Relaxed surfaces of NbMo2Ga2B4 (Immm)

Miller indices refer to the conventional cell with roughly a = 3.2 Å, b = 19.2 Å, c = 3.1 Å. A slab's termination, or an adsorbate's site, needn't be the most stable one. Unless it was free, the lattice is the bulk crystal's, which may come from another functional.

A (010) slab (8 B, 4 Ga, 4 Mo and 2 Nb atoms), relaxed in r2SCAN:
18
Lattice="3.139 0 0 0 3.2288 0 0 0 32.6142" pbc="T T F"
Ga 1.57 0 7.327
Mo 0 1.614 8.959
B 1.57 0 9.673
B 0 0 10.596
Nb 1.57 1.614 11.509
B 0 0 12.429
B 1.57 0 13.333
Mo 0 1.614 14.099
Ga 1.57 0 15.64
Ga 0 1.614 16.974
Mo 1.57 0 18.515
B 0 1.614 19.282
B 1.57 1.614 20.185
Nb 0 0 21.105
B 1.57 1.614 22.018
B 0 1.614 22.942
Mo 1.57 0 23.655
Ga 0 1.614 25.287

A (010) slab (32 B, 16 Ga, 16 Mo and 8 Nb atoms), relaxed in r2SCAN with the first 40 atoms held:
72
Lattice="6.4575 0 0 -3.2288 6.2781 0 0 0 33.9459" pbc="T T F"
B 1.614 1.57 11.931
B 4.843 1.57 11.931
B -1.614 4.709 11.931
B 1.614 4.709 11.931
Nb 0 0 12.847
Nb 3.229 0 12.847
Nb 0 3.139 12.847
Nb 3.229 3.139 12.847
B 1.614 1.57 13.764
B 4.843 1.57 13.764
B -1.614 4.709 13.764
B 1.614 4.709 13.764
B 1.614 0 14.67
B 4.843 0 14.67
B -1.614 3.139 14.67
B 1.614 3.139 14.67
Mo 0 1.57 15.431
Mo 3.229 1.57 15.431
Mo 0 4.709 15.431
Mo 3.229 4.709 15.431
Ga 1.614 0 16.973
Ga 4.843 0 16.973
Ga -1.614 3.139 16.973
Ga 1.614 3.139 16.973
Ga 0 1.57 18.305
Ga 3.229 1.57 18.305
Ga 0 4.709 18.305
Ga 3.229 4.709 18.305
Mo 1.614 0 19.847
Mo 4.843 0 19.847
Mo -1.614 3.139 19.847
Mo 1.614 3.139 19.847
B 0 1.57 20.607
B 3.229 1.57 20.607
B 0 4.709 20.607
B 3.229 4.709 20.607
B 0 0 21.514
B 3.229 0 21.514
B 0 3.139 21.514
B 3.229 3.139 21.514
Ga 3.229 4.706 7.123
Ga 1.642 3.148 8.558
Ga 4.815 3.148 8.558
Ga -1.645 6.269 8.559
Ga 1.645 6.269 8.559
Mo 3.229 1.546 10.293
Mo 0 1.593 10.293
Mo 0 4.709 10.314
Mo 3.229 4.708 10.359
B 1.612 0.004 10.985
B 4.845 0.004 10.985
B 1.617 3.135 10.984
B 4.841 3.135 10.984
Nb 1.607 1.57 22.435
Nb 4.851 1.57 22.435
Nb -1.614 4.709 22.433
Nb 1.614 4.709 22.433
B 3.229 3.14 23.344
B 0 6.277 23.344
B 0 0.005 23.358
B 0 3.134 23.358
B 0 1.569 24.343
B 3.229 1.569 24.251
B 0 4.718 24.254
B 3.229 4.7 24.254
Mo 1.621 0.011 24.984
Mo 4.836 0.011 24.984
Mo 1.621 3.128 24.984
Mo 4.836 3.128 24.984
Ga 3.229 1.569 26.533
Ga 0 4.626 26.544
Ga 3.229 4.791 26.544
